Relaxed point defects in WZr3N6 (R3)

Each is one defect in a periodic cell, named by the atoms that it adds and removes. Nearby atoms may have rearranged, and its site needn't be the most stable one. Unless it was free, the lattice is the bulk crystal's, which may come from another functional.

Zr in place of one N atom (N47W8Zr25, charge +3), loosely relaxed in r2SCAN:
80
Lattice="-7.0899 -4.0934 5.7903 0 8.1867 5.7903 -7.0899 4.0934 -5.7903" pbc="T T T"
N -5.384 3.183 -2.525
N -7.159 5.946 -2.426
N -8.693 3.539 -2.312
W -6.838 4.196 -1.698
Zr -5.67 1.228 -1.642
Zr -1.764 1.325 -1.18
Zr -3.763 3.941 -1.192
Zr -8.691 7.039 -1.213
Zr -8.892 0.823 -1.14
Zr -7.431 10.079 -1.136
N -3.854 1.844 -0.569
N -10.697 2.379 -0.585
N -5.534 5.037 -0.461
N -6.714 8.019 -0.532
N -7.032 2.318 -0.425
Zr -8.845 3.338 -0.072
N -9.005 7.47 0.848
N -3.184 4.02 0.915
N -12.253 0.742 1.016
N -9.062 0.856 0.994
N -1.694 1.366 1.015
N -7.421 10.148 1.058
Zr -2.022 -0.835 1.247
Zr -5.293 10.831 1.204
W -3.567 2.097 1.353
W -6.956 8.146 1.371
W -10.879 1.873 1.516
Zr -5.013 4.979 1.694
N -3.958 0.121 1.773
Zr -7.194 1.778 1.802
Zr -1.782 5.442 1.75
N -5.378 2.811 1.939
Zr -8.851 5.637 1.89
N -6.753 6.236 1.926
N -5.221 8.789 1.925
N -12.117 3.287 1.962
N -8.762 3.485 1.979
N -3.567 6.513 2.316
N -11.005 5.91 2.403
N -6.651 -0.223 2.469
N -10.548 1.683 3.434
N -3.286 2.199 3.49
N -7.391 8.275 3.499
N -10.399 8.098 3.718
Zr -3.655 0.148 3.801
N -1.942 4.836 3.797
N -8.932 -0.649 3.879
N -7.407 1.955 3.924
N -5.048 4.901 3.915
N -8.805 5.508 3.984
Zr -12.399 2.753 4.122
Zr -9.076 3.275 4.089
Zr -6.762 6.302 4.149
Zr -5.309 2.77 4.165
W -7.153 -0.039 4.358
W -10.751 6.009 4.355
W -3.622 6.187 4.4
Zr -12.158 9.02 4.519
N -12.528 6.832 4.83
N -4.972 7.447 4.814
N -6.803 -1.988 4.858
N -10.981 4.171 4.881
N -1.95 7.414 4.861
N -5.273 0.73 4.961
N -8.559 3.221 6.214
N -5.576 3.262 6.232
N -7.177 6.073 6.187
N -3.492 5.76 6.338
N -10.318 6.37 6.387
N -7.431 0.16 6.456
Zr -6.897 -1.812 6.995
Zr -5.583 1.183 6.981
Zr -5.357 6.782 6.978
Zr -10.278 4.259 7.05
W -7.117 3.978 7.332
Zr -3.853 3.944 7.445
Zr -8.58 6.984 7.484
N -7.057 2.4 8.331
N -8.644 4.969 8.289
N -5.599 5.063 8.262

Zr in place of one N atom (N47W8Zr25, charge +5), loosely relaxed in r2SCAN:
80
Lattice="-7.0899 -4.0934 5.7903 0 8.1867 5.7903 -7.0899 4.0934 -5.7903" pbc="T T T"
N -5.398 3.199 -2.517
N -7.144 5.924 -2.392
N -8.703 3.642 -2.21
W -6.826 4.19 -1.661
Zr -5.664 1.228 -1.623
Zr -5.348 6.877 -1.579
Zr -12.148 0.9 -1.267
Zr -8.704 7.111 -1.294
Zr -1.755 1.313 -1.159
Zr -3.764 3.938 -1.182
Zr -7.406 10.041 -1.097
N -3.851 1.834 -0.552
N -10.884 2.473 -0.48
N -5.525 5.04 -0.456
N -6.77 8.056 -0.534
N -6.903 2.321 -0.378
Zr -8.85 2.896 -0.204
N -9.192 7.269 0.678
N -3.157 3.983 0.92
N -12.301 0.757 1.018
N -9.045 0.925 0.954
N -1.689 1.311 1.02
N -7.386 10.178 1.085
Zr -2 -0.814 1.275
W -3.596 2.113 1.358
W -10.962 1.927 1.548
W -6.868 8.229 1.481
Zr -4.978 4.99 1.663
Zr -1.816 5.462 1.723
N -3.959 0.076 1.772
Zr -7.175 1.779 1.839
Zr -8.824 5.575 1.833
Zr -8.616 -1.126 1.864
N -8.844 3.467 1.856
N -6.739 6.24 1.868
N -5.174 8.82 1.898
N -5.346 2.789 1.951
N -12.178 3.301 2.044
N -3.575 6.527 2.153
N -11.016 5.867 2.382
N -6.617 -0.216 2.564
N -7.4 8.312 3.391
N -10.544 1.704 3.453
N -3.296 2.136 3.511
N -10.43 8.12 3.697
Zr -3.706 0.107 3.787
N -1.966 4.893 3.766
N -7.402 1.996 3.932
N -5 4.885 3.889
N -8.769 5.649 3.919
N -8.932 -0.626 3.953
Zr -9.072 3.262 4.042
Zr -6.631 6.236 4.022
Zr -5.282 2.774 4.188
W -10.866 5.994 4.272
W -7.13 -0.029 4.433
W -3.544 6.178 4.499
N -4.906 7.451 4.718
N -12.529 6.84 4.822
N -6.822 -1.975 4.874
N -10.942 4.195 4.878
N -1.954 7.399 4.88
Zr -8.813 8.017 4.893
N -5.28 0.752 5.003
N -7.305 6.751 5.994
N -8.492 3.265 6.194
N -5.607 3.267 6.254
N -3.502 5.763 6.34
N -10.251 6.492 6.329
N -7.435 0.146 6.49
Zr -5.419 6.866 6.935
Zr -6.93 -1.837 7.034
Zr -5.618 1.155 7.005
Zr -10.192 4.281 7.011
Zr -12.335 6.803 6.991
W -7.076 3.9 7.402
Zr -3.848 3.929 7.431
N -5.646 5.118 8.206
N -8.598 5.02 8.268
N -7.052 2.361 8.368

Zr in place of one N atom (N47W8Zr25, charge +7), loosely relaxed in r2SCAN:
80
Lattice="-7.0899 -4.0934 5.7903 0 8.1867 5.7903 -7.0899 4.0934 -5.7903" pbc="T T T"
N -5.394 3.264 -2.568
N -7.124 5.945 -2.368
N -8.685 3.746 -2.076
W -6.726 4.094 -1.614
Zr -5.343 6.86 -1.594
Zr -8.683 7.103 -1.297
Zr -1.771 1.309 -1.173
Zr -3.7 3.981 -1.154
Zr -7.446 10.07 -1.11
N -3.853 1.859 -0.568
N -10.928 2.508 -0.496
N -6.711 8.064 -0.487
N -6.797 2.547 -0.405
N -5.51 5.046 -0.437
Zr -8.89 2.661 -0.276
N -8.927 0.816 0.832
N -9.007 7.397 0.798
N -3.157 4.023 0.899
N -12.274 0.788 1.03
N -1.716 1.345 1.024
N -7.444 10.155 1.091
Zr -2.036 -0.856 1.242
W -3.563 2.056 1.3
W -6.984 8.14 1.388
W -10.989 2.018 1.55
N -8.962 3.444 1.685
Zr -4.954 4.964 1.686
Zr -1.798 5.464 1.721
N -3.974 0.137 1.774
Zr -8.861 5.553 1.838
Zr -8.586 -1.128 1.876
Zr -7.125 1.798 1.858
N -5.32 2.824 1.947
N -6.748 6.217 1.88
N -5.226 8.86 1.935
N -12.195 3.333 2.04
N -11.014 5.887 2.345
N -3.547 6.551 2.309
N -6.621 -0.193 2.555
N -10.544 1.717 3.432
N -7.39 8.284 3.518
N -3.295 2.166 3.593
N -10.43 8.108 3.692
Zr -3.696 0.164 3.813
N -1.92 4.862 3.765
N -8.91 -0.627 3.95
N -7.368 2.119 3.863
N -4.965 4.9 3.914
N -8.785 5.567 3.896
Zr -9.069 3.257 4.068
Zr -6.623 6.201 4.056
Zr -5.676 9.359 4.066
Zr -5.294 2.799 4.187
W -10.932 5.961 4.246
W -3.588 6.225 4.397
W -7.09 -0.132 4.468
Zr -12.119 9.077 4.511
N -12.555 6.828 4.798
N -4.927 7.479 4.75
N -6.815 -1.965 4.875
N -10.977 4.193 4.883
N -1.939 7.412 4.898
Zr -8.852 7.78 4.888
N -5.322 0.765 4.992
N -7.272 6.502 6.049
N -8.547 3.253 6.197
N -5.609 3.304 6.253
N -3.498 5.794 6.339
N -10.277 6.456 6.298
N -7.439 0.136 6.485
Zr -5.642 1.208 6.99
Zr -10.25 4.309 7.03
Zr -12.377 6.78 6.951
Zr -5.407 6.833 6.965
Zr -6.942 -1.846 7.101
W -7.105 3.943 7.368
Zr -3.841 3.981 7.416
N -5.637 5.112 8.24
N -8.638 5.012 8.276
N -7.07 2.409 8.353

Zr in place of one N atom (N47W8Zr25, charge -1), loosely relaxed in r2SCAN:
80
Lattice="-7.0899 -4.0934 5.7903 0 8.1867 5.7903 -7.0899 4.0934 -5.7903" pbc="T T T"
N -5.385 3.168 -2.542
N -7.192 5.921 -2.448
N -8.698 3.35 -2.319
W -6.829 4.208 -1.705
Zr -5.632 1.256 -1.605
Zr -8.849 1.202 -1.355
Zr -12.065 0.955 -1.24
Zr -3.751 3.913 -1.166
Zr -8.686 7.017 -1.151
N -3.789 1.843 -0.663
N -6.758 8.016 -0.557
N -10.734 2.507 -0.502
N -5.537 5.048 -0.478
N -7.022 2.35 -0.42
Zr -8.848 3.496 -0.018
N -9.108 0.903 0.898
N -3.202 4.049 0.897
N -9.042 7.464 0.878
N -12.247 0.736 0.999
N -1.655 1.316 1.013
N -7.418 10.181 1.024
Zr -5.318 10.846 1.202
W -10.801 1.82 1.525
W -3.441 1.996 1.487
W -6.954 8.139 1.468
N -4.009 0.182 1.653
Zr -5.008 4.937 1.695
Zr -1.795 5.458 1.742
Zr -10.919 8.022 1.74
Zr -7.223 1.802 1.788
N -5.402 2.809 1.944
Zr -8.876 5.637 1.936
N -6.735 6.248 1.916
N -5.216 8.801 1.898
N -12.152 3.287 1.976
N -8.75 3.485 2.038
N -3.585 6.522 2.346
N -6.7 -0.215 2.372
N -11.007 5.913 2.402
N -10.543 1.69 3.442
N -3.249 2.201 3.433
N -7.416 8.304 3.444
N -8.922 -0.636 3.828
Zr -3.697 0.026 3.809
N -1.999 4.817 3.826
N -10.323 8.051 3.83
N -7.391 1.96 3.936
N -5.125 4.886 3.901
N -8.763 5.497 4.011
Zr -12.399 2.803 4.123
Zr -5.313 2.777 4.105
Zr -9.075 3.299 4.127
Zr -6.76 6.292 4.157
W -7.125 -0.007 4.413
W -10.772 6.123 4.417
W -3.59 6.255 4.413
Zr -8.873 -2.738 4.556
Zr -0.34 5.931 4.602
N -6.78 -1.97 4.842
N -12.531 6.819 4.817
N -2.013 7.401 4.829
N -5.278 0.728 4.935
N -10.973 4.18 4.886
N -5.02 7.432 4.862
N -8.624 3.154 6.242
N -5.544 3.247 6.224
N -7.117 5.852 6.218
N -3.531 5.695 6.333
N -7.453 0.148 6.397
N -10.327 6.385 6.393
Zr -6.835 -1.837 6.978
Zr -5.589 1.186 7.03
Zr -10.275 4.245 7.043
Zr -2.059 7.282 7.035
Zr -5.335 6.746 7.07
W -7.011 4.046 7.212
Zr -8.579 6.982 7.489
N -7.048 2.304 8.3
N -8.691 5.006 8.283
N -5.678 4.9 8.353

Zr in place of one N atom (N47W8Zr25, charge -3), loosely relaxed in r2SCAN:
80
Lattice="-7.0899 -4.0934 5.7903 0 8.1867 5.7903 -7.0899 4.0934 -5.7903" pbc="T T T"
N -5.559 3.228 -2.459
N -8.532 3.253 -2.51
N -7.126 5.912 -2.472
Zr -10.289 4.221 -1.669
Zr -5.598 1.185 -1.626
Zr -5.346 6.816 -1.646
W -7.1 4.012 -1.449
Zr -12.096 0.895 -1.193
Zr -8.54 7.026 -1.208
Zr -7.315 10.051 -1.185
Zr -8.89 1.4 -1.128
Zr -1.766 1.403 -1.124
Zr -3.849 3.894 -1.136
N -3.879 1.792 -0.574
N -10.667 2.442 -0.587
N -6.741 8.076 -0.644
N -8.679 4.964 -0.422
N -5.548 5.041 -0.373
N -7.078 2.386 -0.337
N -3.218 4.004 0.946
N -8.917 7.479 0.912
N -12.178 0.782 0.988
N -9.185 0.752 1.006
N -1.659 1.419 1.036
N -7.339 10.228 0.952
Zr -5.31 10.93 1.233
Zr -13.817 2.219 1.255
W -3.393 2.05 1.528
W -7.03 8.197 1.535
W -10.611 1.976 1.583
Zr -7.403 1.855 1.716
Zr -5.15 4.888 1.714
Zr -8.81 5.416 1.658
Zr -10.74 7.996 1.785
N -5.476 2.799 1.925
N -9.089 3.302 1.91
N -3.875 0.141 1.971
N -12.137 3.332 1.999
N -6.773 6.272 1.967
N -5.216 8.848 2.017
N -3.668 6.472 2.274
N -6.76 -0.138 2.387
N -10.933 5.856 2.36
N -7.568 8.622 3.301
N -3.195 2.274 3.441
N -10.589 1.634 3.482
N -8.997 -0.691 3.84
N -1.976 4.937 3.755
N -7.5 1.885 3.938
N -8.826 5.368 3.86
Zr -5.338 2.452 4.014
N -10.211 8.03 3.958
Zr -9.11 3.282 4.13
W -3.335 6.396 4.134
Zr -7.249 6.624 4.153
W -10.746 6.14 4.262
W -7.133 -0.046 4.351
N -6.784 -2.031 4.821
N -5.237 0.503 4.82
N -12.482 6.898 4.805
N -5.132 7.219 4.756
N -10.974 4.14 4.91
N -1.839 7.48 4.88
Zr -5.29 4.966 5.373
N -5.082 3.028 6.069
N -7.194 5.8 6.181
N -8.581 3.206 6.253
N -3.484 5.769 6.332
N -7.428 0.143 6.4
N -10.359 6.336 6.447
Zr -10.4 4.288 6.938
Zr -5.558 1.167 6.959
Zr -2.098 7.223 6.992
Zr -5.315 6.988 7.089
Zr -8.83 1.329 7.435
Zr -8.561 6.989 7.421
W -7.277 4.13 7.509
N -5.545 4.984 8.124
N -6.98 2.336 8.23
N -8.721 4.962 8.35

Zr in place of one N atom (N47W8Zr25, charge +2, atomic moments summing to 0.8 μB), loosely relaxed in r2SCAN:
80
Lattice="-7.0899 -4.0934 5.7903 0 8.1867 5.7903 -7.0899 4.0934 -5.7903" pbc="T T T"
N -5.41 3.167 -2.538
N -7.177 5.887 -2.447
N -8.725 3.332 -2.297
W -6.82 4.179 -1.684
Zr -5.636 1.247 -1.6
Zr -8.872 1.103 -1.324
Zr -1.77 1.32 -1.221
Zr -3.761 3.917 -1.153
Zr -8.692 7.008 -1.191
Zr -7.436 10.054 -1.137
N -3.804 1.852 -0.61
N -10.762 2.446 -0.556
N -5.565 5.032 -0.466
N -6.729 7.991 -0.525
N -7.003 2.352 -0.402
Zr -8.859 3.415 -0.019
N -9.038 7.439 0.836
N -9.079 0.904 0.893
N -3.224 4.088 0.894
N -12.223 0.723 1.016
N -1.689 1.371 1.051
N -7.421 10.121 1.06
Zr -5.289 10.837 1.194
W -3.432 1.99 1.434
W -6.917 8.143 1.385
W -10.841 1.835 1.5
N -4.01 0.183 1.731
Zr -5.04 4.911 1.694
Zr -1.774 5.414 1.718
Zr -7.205 1.821 1.788
Zr -8.833 5.644 1.9
N -6.754 6.23 1.935
N -5.211 8.769 1.906
N -5.435 2.864 1.985
N -12.117 3.28 1.963
N -8.708 3.492 2.03
N -11.024 5.895 2.412
N -3.556 6.567 2.403
N -6.653 -0.22 2.464
N -10.556 1.681 3.429
N -3.265 2.207 3.443
N -7.382 8.295 3.493
N -8.93 -0.63 3.844
Zr -3.675 0.091 3.827
N -1.962 4.825 3.794
N -10.364 8.081 3.754
N -5.034 4.903 3.939
N -7.418 1.924 3.95
N -8.811 5.521 4.003
Zr -12.398 2.769 4.106
Zr -5.308 2.767 4.149
Zr -9.095 3.283 4.115
Zr -6.773 6.347 4.164
W -7.172 -0.024 4.284
W -10.746 6.052 4.291
W -3.624 6.212 4.272
Zr -12.15 9.026 4.542
N -12.535 6.837 4.827
N -4.97 7.439 4.845
N -6.815 -2.001 4.866
N -10.988 4.181 4.866
N -1.931 7.395 4.878
N -5.265 0.746 4.952
N -8.59 3.188 6.227
N -5.594 3.272 6.23
N -7.158 6.035 6.198
N -10.342 6.369 6.424
N -7.419 0.146 6.495
N -3.487 5.782 6.468
Zr -6.854 -1.799 6.985
Zr -5.593 1.163 6.974
Zr -10.263 4.299 7.024
Zr -5.338 6.758 6.986
Zr -2.053 7.267 7.032
W -7.076 3.965 7.328
Zr -8.597 6.994 7.426
Zr -3.849 3.957 7.457
N -7.055 2.392 8.331
N -8.661 4.997 8.28
N -5.634 5.016 8.293

Zr in place of one N atom (N47W8Zr25, charge +4, atomic moments summing to 0.6 μB), loosely relaxed in r2SCAN:
80
Lattice="-7.0899 -4.0934 5.7903 0 8.1867 5.7903 -7.0899 4.0934 -5.7903" pbc="T T T"
N -5.391 3.187 -2.526
N -7.149 5.926 -2.398
N -8.687 3.615 -2.257
W -6.827 4.172 -1.669
Zr -5.67 1.233 -1.626
Zr -5.343 6.853 -1.593
Zr -12.146 0.906 -1.264
Zr -8.699 7.088 -1.266
Zr -1.759 1.314 -1.155
Zr -3.769 3.939 -1.179
Zr -7.408 10.03 -1.098
N -3.852 1.833 -0.557
N -10.887 2.458 -0.512
N -6.76 8.044 -0.54
N -6.912 2.331 -0.387
N -5.52 5.036 -0.447
Zr -8.862 2.938 -0.185
N -9.151 7.335 0.723
N -3.159 3.984 0.925
N -12.296 0.754 1.008
N -9.056 0.926 0.969
N -1.688 1.314 1.019
N -7.382 10.179 1.072
Zr -2.001 -0.809 1.301
W -3.599 2.104 1.37
W -10.937 1.919 1.541
W -6.88 8.223 1.475
Zr -4.977 4.99 1.664
Zr -1.819 5.455 1.735
N -3.959 0.084 1.783
Zr -7.185 1.781 1.828
Zr -8.835 5.578 1.818
Zr -8.623 -1.128 1.869
N -5.356 2.791 1.943
N -8.829 3.46 1.891
N -6.74 6.24 1.87
N -5.178 8.812 1.89
N -12.165 3.295 2.031
N -3.572 6.53 2.162
N -11.013 5.874 2.373
N -6.631 -0.219 2.554
N -7.398 8.315 3.396
N -10.54 1.695 3.453
N -3.296 2.164 3.498
N -10.434 8.118 3.698
Zr -3.674 0.12 3.818
N -1.969 4.876 3.778
N -7.403 1.993 3.93
N -5.01 4.887 3.889
N -8.772 5.655 3.919
N -8.936 -0.623 3.96
Zr -9.074 3.261 4.04
Zr -6.645 6.238 4.023
Zr -5.287 2.78 4.18
W -10.857 5.992 4.277
W -7.13 -0.028 4.43
W -3.542 6.183 4.501
N -4.913 7.45 4.721
N -12.53 6.82 4.815
N -6.821 -1.975 4.872
N -10.947 4.188 4.874
N -1.96 7.398 4.877
Zr -8.813 8.047 4.895
N -5.285 0.756 4.993
N -7.314 6.756 5.996
N -8.495 3.262 6.198
N -5.603 3.262 6.256
N -3.507 5.773 6.342
N -10.25 6.49 6.323
N -7.436 0.146 6.491
Zr -5.419 6.877 6.93
Zr -6.925 -1.836 7.035
Zr -5.612 1.148 6.995
Zr -10.194 4.278 7.009
Zr -12.338 6.796 6.982
W -7.073 3.892 7.41
Zr -3.842 3.943 7.438
N -5.658 5.12 8.195
N -8.601 5.018 8.269
N -7.05 2.35 8.371

Zr in place of one N atom (N47W8Zr25, charge +6, atomic moments summing to 0.7 μB), loosely relaxed in r2SCAN:
80
Lattice="-7.0899 -4.0934 5.7903 0 8.1867 5.7903 -7.0899 4.0934 -5.7903" pbc="T T T"
N -5.398 3.216 -2.528
N -7.115 5.912 -2.403
N -8.71 3.708 -2.132
W -6.783 4.161 -1.651
Zr -5.652 1.213 -1.636
Zr -5.348 6.875 -1.58
Zr -8.697 7.104 -1.315
Zr -1.758 1.313 -1.166
Zr -3.741 3.947 -1.165
Zr -7.413 10.035 -1.101
N -3.846 1.845 -0.565
N -10.892 2.468 -0.49
N -6.77 8.049 -0.53
N -6.89 2.362 -0.409
N -5.533 5.03 -0.442
Zr -8.874 2.854 -0.189
N -9.189 7.252 0.664
N -9.038 0.917 0.938
N -3.158 3.988 0.919
N -12.295 0.759 1.023
N -1.689 1.315 1.017
N -7.398 10.17 1.087
Zr -2.003 -0.815 1.263
W -3.58 2.105 1.365
W -6.867 8.226 1.482
W -10.966 1.939 1.56
Zr -4.977 4.989 1.677
Zr -1.819 5.465 1.724
N -3.956 0.082 1.759
Zr -7.152 1.763 1.841
N -8.865 3.484 1.832
Zr -8.62 -1.126 1.869
N -5.347 2.793 1.939
Zr -8.838 5.587 1.865
N -6.74 6.243 1.874
N -5.176 8.834 1.915
N -12.18 3.307 2.043
N -3.572 6.532 2.171
N -11.024 5.87 2.379
N -6.607 -0.214 2.56
N -7.398 8.311 3.4
N -10.54 1.706 3.452
N -3.302 2.138 3.495
N -10.434 8.111 3.691
Zr -3.724 0.112 3.784
N -1.967 4.884 3.769
N -7.396 2.013 3.905
N -4.998 4.888 3.894
N -8.778 5.656 3.936
N -8.929 -0.621 3.952
Zr -9.067 3.265 4.048
Zr -6.632 6.23 4.033
Zr -5.288 2.782 4.187
W -10.878 5.984 4.273
W -7.126 -0.049 4.445
W -3.547 6.176 4.49
Zr -12.151 9.076 4.511
N -4.91 7.451 4.723
N -12.538 6.835 4.821
N -6.817 -1.97 4.87
N -10.942 4.188 4.883
N -1.953 7.401 4.89
Zr -8.82 7.989 4.892
N -5.288 0.76 4.999
N -7.301 6.747 6.003
N -8.498 3.26 6.194
N -5.61 3.27 6.255
N -3.495 5.767 6.334
N -10.255 6.491 6.326
N -7.439 0.145 6.481
Zr -5.413 6.858 6.935
Zr -6.929 -1.837 7.039
Zr -5.625 1.161 7.001
Zr -10.197 4.281 7.015
Zr -12.336 6.8 6.964
W -7.08 3.898 7.408
Zr -3.845 3.936 7.419
N -5.645 5.116 8.205
N -8.6 5.021 8.264
N -7.055 2.359 8.369

Zr in place of one W atom (N48W7Zr25, charge -2), loosely relaxed in r2SCAN:
80
Lattice="-7.0899 -4.0934 5.7903 0 8.1867 5.7903 -7.0899 4.0934 -5.7903" pbc="T T T"
N -8.734 3.064 -2.481
N -5.374 3.177 -2.478
N -7.151 6.03 -2.481
Zr -5.563 1.205 -1.657
Zr -10.353 4.213 -1.663
Zr -5.352 6.856 -1.662
Zr -7.092 4.091 -1.414
Zr -12.062 0.884 -1.173
Zr -8.891 1.356 -1.193
Zr -1.819 1.388 -1.172
Zr -3.816 3.897 -1.2
Zr -8.556 7.022 -1.2
Zr -7.379 10.004 -1.166
N -3.8 1.803 -0.622
N -10.718 2.395 -0.616
N -6.747 8.083 -0.622
N -7.033 2.142 -0.405
N -8.809 5.022 -0.406
N -5.425 5.118 -0.405
N -9.174 0.738 0.966
N -12.3 0.758 0.956
N -1.6 1.246 0.953
N -3.145 3.957 0.977
N -8.948 7.572 0.97
N -7.372 10.262 0.955
Zr -13.865 2.157 1.249
Zr -2.033 -0.808 1.258
Zr -5.374 10.923 1.258
W -10.582 2.106 1.591
W -3.617 2.063 1.594
W -7.064 8.119 1.596
Zr -8.534 -1.172 1.721
Zr -7.391 1.8 1.67
Zr -4.954 4.976 1.662
Zr -8.918 5.502 1.662
Zr -1.805 5.474 1.727
Zr -10.92 7.969 1.725
N -5.393 2.706 1.856
N -9.135 3.315 1.856
N -6.735 6.256 1.86
N -3.905 0.103 1.953
N -12.13 3.326 1.953
N -5.23 8.843 1.955
N -6.743 -0.141 2.239
N -10.928 5.909 2.245
N -3.6 6.509 2.245
N -10.568 1.656 3.432
N -3.244 2.292 3.437
N -7.462 8.325 3.436
N -8.926 -0.648 3.837
N -7.379 2.054 3.836
N -5.187 4.858 3.839
N -2.068 4.867 3.834
N -8.706 5.357 3.835
N -10.274 8.05 3.845
Zr -5.395 2.756 4.113
Zr -9.097 3.294 4.113
Zr -6.781 6.225 4.104
W -7.079 -0.051 4.503
W -10.686 6.155 4.5
W -3.501 6.174 4.498
N -6.714 -1.897 4.768
N -12.466 6.762 4.762
N -2.085 7.41 4.766
N -5.25 0.699 4.886
N -10.95 4.192 4.884
N -5.07 7.383 4.888
N -8.59 3.172 6.211
N -5.537 3.249 6.219
N -7.132 5.847 6.213
N -7.471 0.186 6.342
N -3.517 5.715 6.337
N -10.284 6.367 6.343
Zr -5.581 1.229 7.004
Zr -10.324 4.212 6.997
Zr -5.364 6.83 7.001
W -7.088 4.097 7.317
N -7.055 2.329 8.295
N -8.631 4.942 8.293
N -5.579 5.004 8.297

Zr in place of one W atom (N48W7Zr25, charge -1, atomic moments summing to 0.7 μB), loosely relaxed in r2SCAN:
80
Lattice="-7.0899 -4.0934 5.7903 0 8.1867 5.7903 -7.0899 4.0934 -5.7903" pbc="T T T"
N -8.741 3.055 -2.479
N -5.365 3.18 -2.483
N -7.159 6.03 -2.478
Zr -5.561 1.198 -1.653
Zr -10.366 4.214 -1.661
Zr -5.356 6.864 -1.664
Zr -7.096 4.093 -1.412
Zr -12.077 0.864 -1.177
Zr -8.89 1.347 -1.193
Zr -1.812 1.38 -1.175
Zr -3.806 3.909 -1.196
Zr -8.558 7.022 -1.198
Zr -7.38 10.01 -1.171
N -3.802 1.805 -0.622
N -10.719 2.386 -0.609
N -6.75 8.083 -0.612
N -7.029 2.144 -0.406
N -8.814 5.016 -0.407
N -5.426 5.116 -0.407
N -9.178 0.74 0.97
N -12.297 0.76 0.957
N -1.605 1.249 0.953
N -3.142 3.957 0.973
N -8.949 7.571 0.969
N -7.371 10.26 0.957
Zr -2.039 -0.813 1.257
Zr -13.873 2.165 1.252
Zr -5.367 10.914 1.252
W -10.58 2.104 1.587
W -3.617 2.068 1.602
W -7.067 8.118 1.586
Zr -8.533 -1.175 1.715
Zr -7.39 1.798 1.663
Zr -4.958 4.974 1.663
Zr -8.918 5.501 1.666
Zr -1.803 5.473 1.723
Zr -10.919 7.975 1.725
N -5.393 2.715 1.862
N -9.137 3.315 1.858
N -6.731 6.256 1.858
N -3.906 0.11 1.952
N -12.133 3.324 1.96
N -5.226 8.844 1.957
N -6.745 -0.141 2.241
N -10.927 5.911 2.247
N -3.595 6.507 2.244
N -10.566 1.658 3.437
N -3.249 2.294 3.445
N -7.462 8.321 3.431
N -8.924 -0.651 3.838
N -7.379 2.049 3.839
N -5.181 4.865 3.841
N -2.069 4.869 3.834
N -8.708 5.361 3.836
N -10.276 8.052 3.843
Zr -5.391 2.756 4.119
Zr -9.098 3.294 4.119
Zr -6.78 6.233 4.11
W -7.084 -0.052 4.499
W -10.682 6.15 4.497
W -3.493 6.166 4.491
N -6.713 -1.901 4.765
N -12.464 6.765 4.76
N -2.079 7.408 4.766
N -5.249 0.697 4.889
N -10.951 4.191 4.884
N -5.068 7.388 4.886
N -8.585 3.173 6.209
N -5.536 3.254 6.218
N -7.132 5.846 6.21
N -7.469 0.178 6.34
N -3.518 5.718 6.334
N -10.284 6.367 6.339
Zr -5.579 1.228 7.01
Zr -10.325 4.214 6.996
Zr -5.361 6.834 7.003
W -7.091 4.096 7.315
N -7.053 2.331 8.292
N -8.63 4.942 8.291
N -5.582 5.011 8.295

W in place of one N atom (N47W9Zr24, charge +1), loosely relaxed in r2SCAN:
80
Lattice="-7.0899 -4.0934 5.7903 0 8.1867 5.7903 -7.0899 4.0934 -5.7903" pbc="T T T"
N -5.426 3.172 -2.482
N -7.171 5.855 -2.427
N -8.696 3.225 -2.272
Zr -5.642 1.234 -1.587
W -6.857 4.177 -1.582
Zr -5.315 6.867 -1.644
Zr -8.857 1.105 -1.44
Zr -12.081 0.897 -1.167
Zr -3.767 3.935 -1.166
Zr -8.694 7.057 -1.209
Zr -7.413 10.057 -1.124
N -3.8 1.846 -0.563
N -10.715 2.464 -0.616
N -6.773 8.023 -0.556
N -7.033 2.298 -0.43
N -5.556 5.047 -0.444
W -8.863 3.233 -0.029
N -9.051 0.972 0.79
N -9.13 7.333 0.769
N -3.232 4.09 0.898
N -12.194 0.77 1.033
N -1.675 1.375 1.065
N -7.389 10.136 1.063
W -3.425 1.981 1.41
W -6.858 8.163 1.443
W -10.773 2.025 1.527
Zr -5.048 4.894 1.7
N -3.981 0.185 1.794
Zr -7.261 1.847 1.802
Zr -8.848 5.513 1.775
N -6.772 6.21 1.881
N -5.18 8.787 1.903
N -5.467 2.869 1.974
N -12.12 3.327 1.995
N -8.838 3.374 2.012
N -6.675 -0.215 2.429
N -11.047 5.862 2.391
N -3.568 6.619 2.405
N -7.348 8.272 3.413
N -10.577 1.68 3.49
N -3.278 2.25 3.461
N -10.371 8.045 3.734
N -8.93 -0.651 3.831
N -2.034 4.878 3.823
Zr -3.566 0.162 3.928
N -5.041 4.911 3.924
N -8.801 5.507 3.926
N -7.429 1.91 3.977
Zr -5.303 2.786 4.136
Zr -9.112 3.253 4.117
Zr -6.782 6.288 4.137
W -10.754 6.076 4.234
W -3.553 6.257 4.214
W -7.129 -0.008 4.262
Zr -8.836 -2.745 4.569
N -12.526 6.836 4.832
N -6.798 -2.007 4.867
N -5.286 0.717 4.933
N -10.987 4.203 4.87
N -5.007 7.428 4.89
N -1.984 7.396 4.894
N -8.65 3.143 6.228
N -5.605 3.265 6.219
N -7.144 5.963 6.205
N -10.334 6.403 6.437
N -7.432 0.12 6.516
N -3.473 5.794 6.588
Zr -6.822 -1.84 7.001
Zr -5.646 1.186 6.97
Zr -10.246 4.323 6.978
Zr -12.354 6.837 6.993
Zr -5.313 6.78 6.971
Zr -2.051 7.252 7.082
Zr -3.848 3.925 7.437
W -7.031 4.041 7.364
Zr -8.596 7.001 7.421
Zr -8.853 1.357 7.462
N -7.072 2.387 8.328
N -8.653 5.013 8.283
N -5.669 4.975 8.325
